Relaxed structures from a DFT study of one triplet O2 molecule in organosilicate glass (SiCOH) with CH2 as a quarter of its bridges (modelled as Si32C16O48H32)

They can include metastable forms, forms that only their symmetry keeps from distorting, and reference structures, such as a clean host or a free molecule. Many lattices were held, and may come from another functional. Learned potentials proposed many of the starting structures, and made any amorphous part.

A cell of the film with one added O2 (16 C, 32 H, 50 O and 32 Si atoms, net moment 2 μB), relaxed in r2SCAN+rVV10:
130
Lattice="11.7516 0.0653 0.281 0.067 12.158 -0.0849 0.2799 -0.0834 11.991" pbc="T T T"
H 5.13 3.314 0.159
O 7.232 6.004 0.175
H 4.809 8.009 0.187
C 4.554 11.668 0.162
H 5.151 0.38 0.328
Si 2.797 6.609 0.546
O 1.984 0.654 0.616
C 4.57 7.086 0.73
Si 8.134 7.226 0.756
C 5.232 4.079 0.943
O 7.254 10.431 0.897
Si 1.689 2.185 1.049
O 0.156 10.881 1.124
O 1.719 7.685 1.152
O 2.664 5.245 1.451
O 9.435 6.662 1.543
H 6.082 3.776 1.569
Si 10.301 11.137 1.556
H 9.368 1.284 1.799
O 0.267 2.223 1.784
H 4.747 7.278 1.794
O 7.168 7.992 1.839
Si 4.225 11.032 1.873
O 2.881 2.711 2.014
Si 3.703 4.119 1.996
O 2.693 10.537 1.99
Si 6.74 9.525 2.144
O 5.152 9.735 2.26
O 9.775 9.852 2.439
Si 1.147 10.74 2.431
C 9.818 0.575 2.506
Si 1.147 7.798 2.673
O 4.494 0.014 3.065
Si 10.036 6.522 3.056
O 11.616 6.89 3.092
O 0.715 9.303 3.083
H 9.058 0.366 3.272
Si 11.317 1.403 3.273
O 4.141 4.442 3.534
O 9.851 4.964 3.506
C 0.759 0.022 3.62
O 7.453 9.905 3.555
O 2.367 7.391 3.657
Si 9.015 9.445 3.818
H 1.702 0.518 3.886
C 9.119 7.642 4.21
H 8.09 7.263 4.285
H 0.426 11.811 4.492
Si 4.617 0.494 4.602
H 0.411 2.797 4.579
O 4.188 2.062 4.653
C 11.106 2.583 4.698
H 4.978 6.762 4.697
Si 4.702 3.574 4.781
O 6.331 3.595 4.804
H 7.063 0.752 4.879
Si 10.143 4.144 4.886
O 9.57 10.336 5.058
Si 2.625 7.083 5.223
H 9.589 7.507 5.193
H 6.552 11.328 5.307
C 6.256 0.243 5.422
O 3.567 11.877 5.438
O 1.804 5.71 5.532
H 10.841 1.983 5.58
C 4.416 6.979 5.617
O 8.762 3.784 5.653
O 10.943 5.21 5.845
H 4.746 7.964 5.973
Si 7.23 3.822 6.176
O 4.249 4.236 6.191
O 1.992 8.242 6.189
Si 0.541 5.279 6.449
H 7.193 6.291 6.411
O 11.188 8.895 6.603
Si 10.139 10.13 6.56
Si 4.861 5.639 6.816
O 2.055 1.431 6.939
C 6.719 5.451 6.935
O 10.939 11.502 6.928
Si 3.183 0.27 7.023
O 0.904 3.813 7.01
Si 6.169 0.847 7.194
Si 0.708 8.273 7.181
H 7.918 9.376 7.303
C 6.955 2.506 7.471
O 4.576 0.87 7.608
Si 0.996 2.385 7.698
C 0.329 6.559 7.769
C 8.793 9.817 7.797
O 2.692 11.214 7.837
H 7.949 2.302 7.902
O 11.273 1.76 7.971
H 7.056 5.486 7.979
O 6.954 11.951 8.147
H 6.378 2.967 8.288
O 4.138 5.857 8.266
Si 10.895 0.243 8.369
O 1.022 9.267 8.432
H 11.082 6.571 8.499
O 5.344 9.049 8.472
H 9.179 9.047 8.481
H 1.052 6.323 8.561
Si 8.25 11.269 8.817
Si 1.604 10.707 8.936
O 9.414 0.19 9.016
O 0.344 11.749 9.003
O 1.42 2.578 9.232
O 5.404 8.663 9.633
O 3.737 3.708 9.789
Si 4.037 5.311 9.794
O 3.366 1.145 10.34
Si 2.657 2.604 10.251
H 2.579 7.212 10.273
O 7.898 10.8 10.335
O 5.505 5.493 10.486
H 8.301 7.989 10.495
H 3.163 9.785 10.504
H 1.755 5.697 10.644
C 2.407 10.58 10.579
C 2.716 6.222 10.734
H 9.94 8.163 11.121
H 1.666 10.234 11.312
Si 3.248 12.063 11.331
C 8.881 8.305 11.373
Si 8.572 10.121 11.648
H 5.38 10.843 11.561
O 2.011 3.001 11.687
Si 5.906 5.611 12.081
O 9.94 10.906 12.053

A cell of the film with one added O2 (16 C, 32 H, 50 O and 32 Si atoms, net moment 2 μB), relaxed in r2SCAN+rVV10:
130
Lattice="11.7516 0.0653 0.281 0.067 12.158 -0.0849 0.2799 -0.0834 11.991" pbc="T T T"
H 5.143 3.311 0.156
O 7.24 6.003 0.169
H 4.811 8.001 0.162
C 4.558 11.668 0.181
H 5.146 0.386 0.355
Si 2.802 6.603 0.549
O 1.984 0.648 0.627
C 4.576 7.085 0.72
Si 8.143 7.219 0.763
C 5.245 4.075 0.939
O 7.26 10.422 0.911
Si 1.696 2.18 1.062
O 0.16 10.877 1.137
O 1.73 7.677 1.168
O 2.677 5.237 1.453
H 6.096 3.774 1.565
O 9.436 6.647 1.557
Si 10.306 11.14 1.569
H 9.377 1.289 1.813
O 0.279 2.224 1.805
H 4.759 7.291 1.78
O 7.173 7.982 1.845
Si 4.229 11.022 1.888
O 2.899 2.704 2.016
Si 3.718 4.112 1.996
O 2.696 10.531 2.006
Si 6.743 9.513 2.153
O 5.154 9.722 2.267
O 9.775 9.854 2.45
Si 1.149 10.732 2.444
C 9.827 0.578 2.52
Si 1.151 7.788 2.686
O 4.569 12.158 2.998
Si 10.039 6.514 3.07
O 11.619 6.88 3.103
O 0.718 9.294 3.093
H 9.066 0.369 3.285
Si 11.326 1.401 3.291
O 4.158 4.438 3.533
O 9.85 4.959 3.527
C 0.76 0.013 3.636
O 7.452 9.894 3.566
O 2.363 7.376 3.677
Si 9.016 9.444 3.829
H 1.705 0.504 3.908
C 9.127 7.641 4.222
H 8.099 7.262 4.305
H 0.422 11.801 4.505
Si 4.619 0.489 4.616
H 0.419 2.797 4.599
O 4.193 2.058 4.653
C 11.115 2.581 4.717
H 4.974 6.79 4.717
Si 4.711 3.569 4.783
O 6.34 3.584 4.814
H 7.063 0.741 4.904
Si 10.145 4.138 4.906
O 9.564 10.342 5.067
Si 2.618 7.083 5.246
H 9.602 7.509 5.204
H 6.545 11.32 5.334
C 6.253 0.236 5.446
O 3.559 11.883 5.45
H 10.851 1.98 5.599
O 1.8 5.712 5.569
C 4.41 6.986 5.64
O 8.766 3.771 5.673
O 10.939 5.21 5.863
H 4.732 7.967 6.014
Si 7.232 3.814 6.189
O 4.25 4.234 6.188
O 1.979 8.249 6.2
H 7.191 6.283 6.41
Si 0.529 5.286 6.478
O 11.177 8.902 6.614
Si 10.127 10.135 6.572
Si 4.859 5.633 6.822
O 2.044 1.447 6.939
C 6.719 5.445 6.939
O 10.928 11.506 6.944
Si 3.17 0.283 7.031
O 0.886 3.825 7.055
Si 6.159 0.847 7.215
Si 0.696 8.282 7.194
H 7.9 9.386 7.31
C 6.952 2.503 7.489
O 4.563 0.881 7.619
Si 0.986 2.387 7.717
C 0.303 6.574 7.787
C 8.778 9.822 7.805
O 2.671 11.233 7.846
H 7.945 2.297 7.919
O 11.264 1.759 7.991
H 7.057 5.487 7.983
O 6.935 11.952 8.176
H 6.376 2.969 8.304
O 4.132 5.843 8.27
Si 10.882 0.243 8.388
O 1.012 9.276 8.444
H 11.044 6.599 8.492
H 9.161 9.048 8.485
H 1.003 6.336 8.599
Si 8.237 11.269 8.835
Si 1.594 10.715 8.95
O 9.4 0.192 9.031
O 0.327 11.75 9.027
O 1.42 2.559 9.251
O 3.736 3.701 9.799
Si 4.035 5.305 9.799
O 10.328 4.212 10.001
Si 2.659 2.596 10.266
H 2.574 7.204 10.278
O 3.376 1.142 10.357
O 7.898 10.791 10.352
O 5.506 5.49 10.484
H 8.348 7.983 10.498
H 3.2 9.805 10.459
C 2.424 10.576 10.579
H 1.755 5.687 10.652
C 2.714 6.214 10.74
O 11.013 4.724 10.878
H 9.972 8.169 11.16
H 1.713 10.189 11.321
Si 3.253 12.059 11.345
C 8.906 8.303 11.389
H 5.395 10.854 11.577
O 2.011 2.996 11.699
Si 8.581 10.117 11.663
Si 5.914 5.608 12.077
O 9.943 10.913 12.066

A cell of the film with one added O2 (16 C, 32 H, 50 O and 32 Si atoms, net moment 2 μB), relaxed in r2SCAN+rVV10:
130
Lattice="11.7516 0.0653 0.281 0.067 12.158 -0.0849 0.2799 -0.0834 11.991" pbc="T T T"
H 5.12 3.319 0.149
O 7.239 6.004 0.175
H 4.809 8.003 0.16
C 4.564 11.666 0.177
H 5.15 0.387 0.351
Si 2.802 6.604 0.547
O 1.993 0.647 0.621
C 4.576 7.087 0.72
Si 8.143 7.222 0.764
C 5.237 4.077 0.936
O 7.263 10.427 0.911
Si 1.701 2.179 1.054
O 0.164 10.88 1.132
O 1.726 7.679 1.158
O 2.674 5.242 1.457
H 6.091 3.761 1.551
O 9.439 6.652 1.552
Si 10.309 11.141 1.566
H 9.377 1.288 1.812
O 0.281 2.219 1.793
H 4.757 7.296 1.779
O 7.174 7.987 1.846
Si 4.233 11.024 1.884
O 2.896 2.706 2.016
Si 3.715 4.116 1.997
O 2.7 10.532 2.002
Si 6.747 9.518 2.154
O 5.158 9.726 2.269
O 9.78 9.856 2.447
Si 1.153 10.735 2.439
C 9.828 0.578 2.518
Si 1.153 7.791 2.679
O 4.506 0.005 3.076
Si 10.042 6.517 3.065
O 11.622 6.882 3.096
O 0.72 9.297 3.087
H 9.069 0.368 3.284
Si 11.329 1.402 3.284
O 4.157 4.438 3.534
O 9.853 4.961 3.519
C 0.765 0.016 3.631
O 7.458 9.898 3.566
O 2.37 7.382 3.666
Si 9.022 9.445 3.827
H 1.709 0.508 3.9
C 9.13 7.643 4.218
H 8.102 7.265 4.3
H 0.428 11.804 4.5
Si 4.624 0.49 4.611
H 0.424 2.802 4.586
O 4.195 2.058 4.654
C 11.12 2.584 4.708
H 4.981 6.787 4.712
Si 4.712 3.569 4.782
O 6.341 3.584 4.81
H 7.069 0.749 4.899
Si 10.149 4.14 4.898
O 9.571 10.34 5.066
Si 2.623 7.083 5.235
H 9.605 7.509 5.2
H 6.556 11.326 5.327
C 6.26 0.241 5.439
O 3.569 11.876 5.444
O 1.807 5.709 5.549
H 10.859 1.983 5.591
C 4.415 6.985 5.633
O 8.77 3.773 5.666
O 10.945 5.21 5.856
H 4.736 7.966 6.006
Si 7.236 3.816 6.183
O 4.255 4.233 6.189
O 1.982 8.246 6.191
H 7.195 6.285 6.405
Si 0.54 5.282 6.464
O 11.179 8.897 6.616
Si 10.133 10.134 6.572
Si 4.864 5.634 6.819
O 2.049 1.439 6.927
C 6.723 5.447 6.934
O 10.936 11.503 6.945
Si 3.176 0.278 7.024
O 0.898 3.819 7.036
Si 6.164 0.849 7.21
Si 0.702 8.277 7.189
H 7.905 9.388 7.309
C 6.955 2.506 7.484
O 4.568 0.879 7.613
Si 0.997 2.384 7.707
C 0.325 6.564 7.78
C 8.783 9.824 7.804
O 2.677 11.228 7.84
H 7.947 2.3 7.918
O 11.273 1.759 7.989
H 7.061 5.488 7.978
O 6.941 11.953 8.168
H 6.379 2.972 8.298
O 4.139 5.846 8.267
Si 10.89 0.243 8.387
O 1.019 9.271 8.439
H 11.077 6.577 8.509
H 9.165 9.05 8.485
H 1.047 6.33 8.574
Si 8.242 11.272 8.832
Si 1.6 10.712 8.945
O 9.406 0.194 9.028
O 0.335 11.747 9.025
O 1.438 2.558 9.238
O 3.75 3.699 9.795
Si 4.043 5.304 9.796
Si 2.673 2.594 10.258
H 2.573 7.196 10.274
O 7.901 10.795 10.349
O 3.389 1.14 10.352
O 5.513 5.495 10.483
H 8.339 7.988 10.5
H 3.21 9.803 10.453
C 2.433 10.574 10.573
H 1.761 5.676 10.651
C 2.718 6.209 10.738
O 7.312 1.774 10.867
H 9.966 8.17 11.154
H 1.723 10.187 11.316
Si 3.262 12.057 11.339
C 8.902 8.306 11.389
O 8.306 2.122 11.49
H 5.404 10.853 11.574
O 2.022 2.994 11.691
Si 8.581 10.121 11.661
Si 5.914 5.61 12.078
O 9.945 10.915 12.063

A cell of the film with one added O2 (16 C, 32 H, 50 O and 32 Si atoms, net moment 2 μB), relaxed in r2SCAN+rVV10:
130
Lattice="11.7516 0.0653 0.281 0.067 12.158 -0.0849 0.2799 -0.0834 11.991" pbc="T T T"
H 5.135 3.311 0.147
O 7.237 6.001 0.166
H 4.809 8 0.153
C 4.557 11.665 0.177
H 5.148 0.382 0.349
Si 2.801 6.602 0.544
O 1.985 0.647 0.625
C 4.575 7.085 0.713
Si 8.14 7.219 0.757
C 5.242 4.074 0.931
O 7.259 10.423 0.91
Si 1.697 2.179 1.059
O 0.16 10.878 1.134
O 1.726 7.677 1.157
O 2.677 5.239 1.452
O 9.435 6.646 1.547
H 6.094 3.77 1.552
Si 10.305 11.14 1.567
H 9.378 1.289 1.811
O 0.281 2.222 1.803
H 4.758 7.293 1.772
O 7.171 7.981 1.841
Si 4.229 11.021 1.885
O 2.899 2.705 2.014
Si 3.719 4.113 1.992
O 2.696 10.531 2.003
Si 6.742 9.512 2.151
O 5.153 9.72 2.263
Si 1.149 10.732 2.441
C 9.826 0.578 2.518
O 9.775 9.855 2.45
Si 1.149 7.787 2.677
O 4.572 12.156 2.995
Si 10.038 6.514 3.061
O 11.618 6.88 3.09
O 0.718 9.293 3.088
H 9.064 0.37 3.281
Si 11.325 1.401 3.289
O 4.165 4.438 3.527
O 9.851 4.958 3.518
C 0.76 0.013 3.634
O 7.45 9.892 3.564
O 2.364 7.376 3.665
Si 9.015 9.442 3.827
H 1.705 0.505 3.903
C 9.126 7.639 4.216
H 8.098 7.26 4.298
H 0.425 11.801 4.504
Si 4.622 0.49 4.612
O 4.197 2.059 4.646
H 0.418 2.796 4.598
C 11.113 2.582 4.714
H 4.976 6.787 4.71
Si 4.715 3.57 4.777
O 6.343 3.584 4.813
H 7.065 0.748 4.901
Si 10.147 4.143 4.9
O 9.559 10.339 5.068
Si 2.619 7.084 5.235
H 9.602 7.505 5.197
H 6.552 11.325 5.33
C 6.256 0.241 5.442
O 3.563 11.886 5.447
H 10.846 1.982 5.596
O 1.805 5.711 5.556
C 4.411 6.987 5.632
O 8.77 3.781 5.672
O 10.943 5.215 5.854
H 4.734 7.967 6.004
Si 7.235 3.819 6.188
O 4.251 4.234 6.182
O 1.979 8.251 6.187
H 7.191 6.287 6.412
Si 0.534 5.289 6.468
O 11.176 8.902 6.61
Si 10.126 10.135 6.572
Si 4.858 5.634 6.816
O 2.048 1.453 6.933
C 6.716 5.447 6.938
O 10.927 11.506 6.943
Si 3.173 0.289 7.027
O 0.885 3.828 7.049
Si 6.162 0.851 7.211
Si 0.7 8.284 7.185
H 7.902 9.382 7.317
C 6.964 2.503 7.485
O 4.566 0.889 7.614
Si 0.987 2.39 7.712
C 0.319 6.575 7.78
C 8.779 9.824 7.808
O 2.673 11.24 7.844
H 7.962 2.286 7.898
O 11.266 1.761 7.983
H 7.049 5.489 7.982
O 6.935 11.954 8.172
H 6.405 2.967 8.313
O 4.129 5.843 8.263
Si 10.882 0.247 8.385
O 1.016 9.28 8.433
H 11.068 6.595 8.504
H 9.166 9.053 8.491
H 1.036 6.34 8.578
Si 8.238 11.274 8.833
Si 1.595 10.719 8.944
O 9.399 0.199 9.027
O 0.327 11.752 9.023
O 1.42 2.559 9.247
O 9.256 4.969 9.533
O 3.737 3.699 9.794
O 9.612 3.838 9.839
Si 4.035 5.302 9.792
Si 2.659 2.595 10.262
H 2.568 7.198 10.271
O 3.375 1.141 10.354
O 7.897 10.798 10.351
O 5.507 5.49 10.476
H 8.333 7.985 10.496
H 3.196 9.803 10.457
C 2.422 10.576 10.575
H 1.756 5.678 10.65
C 2.713 6.21 10.735
H 9.961 8.167 11.145
H 1.707 10.192 11.315
Si 3.253 12.058 11.342
C 8.898 8.304 11.383
H 5.392 10.848 11.573
O 2.013 2.995 11.696
Si 8.578 10.119 11.66
Si 5.912 5.608 12.07
O 9.943 10.91 12.065

A cell of the film with one added O2 (16 C, 32 H, 50 O and 32 Si atoms, net moment 2 μB), relaxed in r2SCAN+rVV10:
130
Lattice="11.7516 0.0653 0.281 0.067 12.158 -0.0849 0.2799 -0.0834 11.991" pbc="T T T"
Si 5.634 5.743 0.097
H 5.146 3.361 0.171
O 7.239 6.055 0.178
H 4.811 8.053 0.18
C 4.561 11.7 0.179
H 5.164 0.409 0.341
O 1.994 0.693 0.634
Si 2.803 6.652 0.556
C 4.576 7.134 0.733
Si 8.142 7.271 0.769
O 7.26 10.475 0.92
C 5.245 4.127 0.953
Si 1.7 2.225 1.065
O 0.162 10.926 1.145
O 1.725 7.726 1.166
O 2.675 5.288 1.461
H 6.096 3.829 1.58
O 9.438 6.7 1.558
Si 10.307 11.185 1.578
H 9.377 1.332 1.823
O 0.282 2.265 1.806
H 4.756 7.336 1.794
O 7.174 8.034 1.853
Si 4.232 11.069 1.892
O 2.898 2.754 2.023
Si 3.716 4.163 2.005
O 2.7 10.578 2.012
Si 6.746 9.565 2.163
O 5.157 9.772 2.279
C 9.827 0.622 2.529
O 9.779 9.899 2.459
Si 1.153 10.781 2.451
Si 1.152 7.837 2.687
O 4.507 0.053 3.081
Si 10.041 6.562 3.071
O 11.62 6.929 3.104
O 0.72 9.342 3.099
H 9.069 0.414 3.296
Si 11.329 1.447 3.295
O 4.153 4.485 3.544
O 9.855 5.006 3.525
C 0.764 0.061 3.643
O 7.457 9.943 3.575
O 2.369 7.427 3.673
Si 9.019 9.487 3.837
H 1.708 0.554 3.913
C 9.126 7.684 4.226
H 8.098 7.305 4.305
H 0.427 11.849 4.512
Si 4.626 0.536 4.617
H 0.42 2.845 4.6
O 4.197 2.104 4.662
C 11.116 2.629 4.719
H 4.978 6.817 4.714
Si 4.711 3.617 4.791
O 6.34 3.636 4.819
H 7.071 0.792 4.905
Si 10.149 4.187 4.906
O 9.57 10.379 5.078
Si 2.624 7.128 5.241
H 9.599 7.549 5.208
H 6.556 11.369 5.332
C 6.261 0.285 5.445
O 3.572 11.921 5.451
H 10.852 2.028 5.601
O 1.808 5.754 5.555
C 4.416 7.027 5.636
O 8.769 3.825 5.674
O 10.947 5.256 5.863
H 4.744 8.01 5.997
Si 7.236 3.866 6.192
O 4.255 4.279 6.2
O 1.985 8.29 6.2
H 7.195 6.335 6.42
Si 0.542 5.325 6.471
O 11.179 8.936 6.628
Si 10.133 10.173 6.583
Si 4.863 5.681 6.828
O 2.054 1.481 6.938
C 6.722 5.495 6.947
Si 3.181 0.319 7.032
O 0.902 3.861 7.039
O 10.937 11.543 6.951
Si 6.167 0.893 7.215
Si 0.705 8.318 7.199
H 7.902 9.438 7.315
C 6.956 2.552 7.489
O 4.572 0.92 7.622
Si 0.999 2.427 7.713
C 0.331 6.605 7.79
C 8.781 9.867 7.815
O 2.682 11.269 7.848
H 7.949 2.346 7.92
O 11.276 1.802 7.989
H 7.059 5.534 7.991
O 6.946 12.002 8.177
H 6.38 3.016 8.306
O 4.139 5.895 8.277
Si 10.893 0.287 8.39
O 1.023 9.313 8.448
H 11.084 6.617 8.521
H 9.156 9.089 8.495
O 5.141 9.181 8.514
H 1.056 6.37 8.58
Si 8.246 11.319 8.84
O 9.41 0.239 9.033
Si 1.603 10.754 8.952
O 0.339 11.792 9.027
O 1.433 2.604 9.246
O 5.585 8.658 9.53
O 3.742 3.748 9.804
Si 4.041 5.352 9.806
Si 2.666 2.641 10.267
H 2.581 7.252 10.283
O 3.382 1.186 10.361
O 7.902 10.851 10.36
O 5.51 5.536 10.494
H 8.325 8.039 10.509
H 3.171 9.829 10.507
C 2.415 10.623 10.591
H 1.759 5.737 10.657
C 2.72 6.263 10.745
H 9.958 8.219 11.149
H 1.679 10.271 11.326
Si 3.19 -0.056 11.433
C 8.896 8.356 11.393
H 5.383 10.871 11.579
O 2.016 3.039 11.7
Si 8.579 10.17 11.67
O 9.945 10.958 12.075

A cell of the film with one added O2 (16 C, 32 H, 50 O and 32 Si atoms, net moment 2 μB), relaxed in r2SCAN+rVV10:
130
Lattice="11.7516 0.0653 0.281 0.067 12.158 -0.0849 0.2799 -0.0834 11.991" pbc="T T T"
H 5.088 3.274 0.126
H 4.778 7.959 0.138
O 7.206 5.962 0.153
C 4.528 11.615 0.158
H 5.121 0.331 0.33
Si 2.769 6.562 0.524
O 1.959 0.605 0.601
C 4.543 7.043 0.697
Si 8.107 7.181 0.743
C 5.206 4.032 0.913
O 7.224 10.385 0.894
Si 1.668 2.137 1.033
O 1.695 7.636 1.139
O 0.126 10.841 1.109
O 2.642 5.197 1.429
H 6.059 3.717 1.529
O 9.404 6.614 1.531
Si 10.27 11.105 1.544
H 9.35 1.258 1.781
O 0.249 2.18 1.772
H 4.725 7.252 1.756
O 7.138 7.943 1.827
Si 4.195 10.978 1.866
O 2.865 2.664 1.994
Si 3.683 4.073 1.973
O 2.661 10.489 1.983
Si 6.709 9.474 2.136
O 5.119 9.678 2.251
O 9.742 9.823 2.43
Si 1.113 10.693 2.417
C 9.792 0.546 2.491
Si 1.117 7.748 2.658
Si 10.006 6.478 3.044
O 4.537 12.117 2.972
O 11.587 6.837 3.073
O 0.68 9.254 3.064
H 9.027 0.341 3.252
Si 11.294 1.364 3.263
O 4.123 4.399 3.509
O 9.814 4.923 3.5
O 7.419 9.855 3.547
C 0.792 12.132 3.525
O 2.329 7.34 3.651
Si 8.984 9.409 3.808
H 1.669 0.464 3.883
C 9.098 7.606 4.199
H 8.07 7.227 4.283
H 0.385 11.762 4.478
Si 4.585 0.449 4.59
O 4.16 2.018 4.627
H 0.391 2.768 4.562
C 11.086 2.548 4.687
H 4.935 6.754 4.691
Si 4.677 3.53 4.757
O 6.306 3.544 4.786
H 7.029 0.705 4.885
Si 10.111 4.102 4.879
O 9.529 10.307 5.047
Si 2.58 7.047 5.221
H 9.575 7.473 5.179
H 6.512 11.284 5.314
C 6.217 0.199 5.424
O 3.525 11.84 5.421
O 1.764 5.674 5.543
H 10.829 1.946 5.571
O 8.734 3.729 5.646
C 4.373 6.949 5.616
O 10.904 5.173 5.837
H 4.695 7.929 5.991
Si 7.199 3.776 6.161
O 4.219 4.194 6.163
O 1.937 8.212 6.174
H 7.158 6.247 6.377
Si 0.494 5.249 6.452
O 11.134 8.867 6.598
Si 10.087 10.103 6.555
Si 4.827 5.595 6.795
O 2 1.408 6.892
C 6.687 5.409 6.908
O 10.888 11.473 6.929
Si 3.128 0.247 6.998
O 0.85 3.789 7.033
Si 6.117 0.813 7.192
Si 0.656 8.245 7.171
H 7.857 9.359 7.287
C 6.912 2.469 7.463
O 4.518 0.85 7.588
Si 0.954 2.347 7.689
C 0.275 6.535 7.765
C 8.735 9.793 7.785
O 2.625 11.202 7.817
H 7.902 2.26 7.897
O 11.228 1.727 7.976
H 7.026 5.453 7.951
O 4.105 5.804 8.246
O 6.889 11.919 8.157
H 6.335 2.939 8.275
Si 10.842 0.211 8.372
O 0.974 9.24 8.419
H 11.025 6.55 8.489
H 9.114 9.018 8.465
H 0.993 6.3 8.562
Si 8.193 11.24 8.816
Si 1.554 10.681 8.925
O 9.357 0.164 9.011
O 0.285 11.712 9.011
O 1.408 2.505 9.218
O 3.716 3.657 9.771
Si 4.009 5.262 9.774
Si 2.642 2.55 10.237
H 2.54 7.155 10.249
O 3.363 1.099 10.336
O 7.857 10.756 10.332
H 3.167 9.766 10.422
O 5.48 5.45 10.46
H 8.291 7.95 10.482
C 2.392 10.538 10.55
H 1.728 5.635 10.629
C 2.685 6.168 10.715
O 7.294 1.755 10.823
H 9.923 8.131 11.125
O 8.211 2.496 11.154
H 1.685 10.148 11.294
Si 3.228 12.014 11.32
C 8.86 8.268 11.367
Si 8.54 10.082 11.643
H 5.362 10.797 11.556
O 1.99 2.951 11.669
O 9.905 10.875 12.043
Si 5.882 5.566 12.055

A cell of the film with one added O2 (16 C, 32 H, 50 O and 32 Si atoms, net moment 2 μB), relaxed in r2SCAN+rVV10:
130
Lattice="12.08 0.0068 0.0927 0.0092 11.5785 -0.2185 0.0942 -0.2168 11.8765" pbc="T T T"
O 8.802 7.128 0.037
O 11.401 1.352 0.062
O 8.529 0.615 0.191
O 2.385 2.034 0.393
H 10.283 3.942 0.351
H 1.26 9.546 0.403
C 6.634 5.417 0.466
Si 8.491 5.625 0.66
O 11.199 7.985 0.725
H 3.862 6.672 0.754
Si 3.255 0.818 1.029
Si 1.515 3.268 0.993
O 4.725 1.335 1.404
C 1.449 9.313 1.449
H 2.48 8.949 1.525
Si 11.397 1.45 1.684
O 7.144 2.214 1.723
Si 8.265 1.019 1.752
C 4.01 6.45 1.822
O 1.079 6.528 1.839
Si 0.259 7.953 1.816
O 0.315 2.693 1.912
O 2.418 4.208 1.907
H 6.864 10.655 1.908
Si 5.544 5.38 1.984
O 11.982 0.055 2.271
O 5.172 3.82 2.318
H 4.237 7.408 2.309
O 2.542 0.27 2.38
Si 5.653 2.277 2.379
Si 2.408 5.743 2.403
C 9.105 5.778 2.431
H 9.667 6.72 2.425
Si 1.272 10.865 2.406
C 9.787 1.773 2.478
H 9.614 2.856 2.489
C 7.608 11.174 2.534
H 9.842 5.003 2.676
H 8.409 10.446 2.725
O 6.366 5.994 3.269
H 9.883 1.47 3.53
H 10.681 8.899 3.477
C 11.572 8.263 3.582
Si 7.891 5.846 3.83
O 2.282 5.608 4.021
H 11.251 7.32 4.046
O 1.159 10.55 3.999
C 5.687 1.593 4.095
H 4.806 10.204 4.149
Si 6.754 0.068 4.357
H 4.666 1.396 4.452
O 8.046 4.403 4.616
O 2.098 8.17 4.579
Si 0.728 9.097 4.612
H 6.221 9.27 4.585
H 6.08 2.392 4.738
H 7.92 8.178 4.676
C 5.715 10.226 4.775
C 8.176 7.196 5.09
Si 2.204 6.671 5.212
H 9.264 7.232 5.277
O 7.968 0.36 5.458
O 0.876 6.459 6.126
O 3.504 6.504 6.138
Si 8.35 4.121 6.179
H 0.552 1.826 6.251
H 0.813 3.563 6.449
O 9.961 4.004 6.424
C 0.159 9.229 6.362
H 11.224 9.651 6.495
Si 5.081 10.226 6.503
O 7.678 2.711 6.614
O 4.724 3.722 6.619
Si 8.354 1.239 6.755
Si 7.472 6.895 6.796
O 4.066 8.982 6.775
O 9.961 1.448 6.929
C 0.425 2.665 6.948
O 5.877 7.114 6.946
H 0.826 9.921 6.895
O 4.258 0.035 6.984
O 7.707 5.299 7.06
Si 4.332 7.431 7.163
Si 0.252 7.56 7.167
Si 10.698 2.863 7.344
O 10.882 6.986 7.638
H 8.552 8.897 7.683
O 6.223 10.133 7.684
O 4.842 4.144 7.762
O 7.852 0.564 8.116
C 8.292 7.918 8.102
O 2.883 1.802 8.278
O 1.232 7.673 8.449
Si 3.857 0.539 8.486
Si 1.396 2.407 8.496
O 3.818 7.14 8.679
Si 6.793 11.255 8.733
Si 9.757 7.097 8.804
O 10.356 3.214 8.916
H 7.555 8.101 8.893
H 10.602 10.368 9.027
O 3.027 10.903 8.966
O 1.664 3.879 9.132
H 9.953 0.423 9.206
H 5.776 1.84 9.322
O 9.288 5.618 9.275
C 5.405 0.817 9.474
O 0.571 1.427 9.499
Si 2.435 7.417 9.489
C 10.377 11.238 9.658
O 7.625 10.522 9.931
Si 10.205 4.471 9.958
O 10.467 7.885 10.048
O 11.656 5.217 10.111
Si 1.108 4.817 10.316
O 2.045 6.143 10.425
O 2.635 8.739 10.408
Si 2.502 10.355 10.384
H 5.187 0.715 10.543
Si 11.917 0.368 10.574
O 0.946 10.769 10.594
Si 8.994 10.786 10.813
H 8.858 3.167 11.541
C 9.522 4.04 11.615
Si 10.035 8.01 11.61
O 3.415 10.992 11.576
O 1.064 3.953 11.665
H 6.419 6.041 11.705
O 9.387 9.496 11.747
H 6.521 4.291 11.763
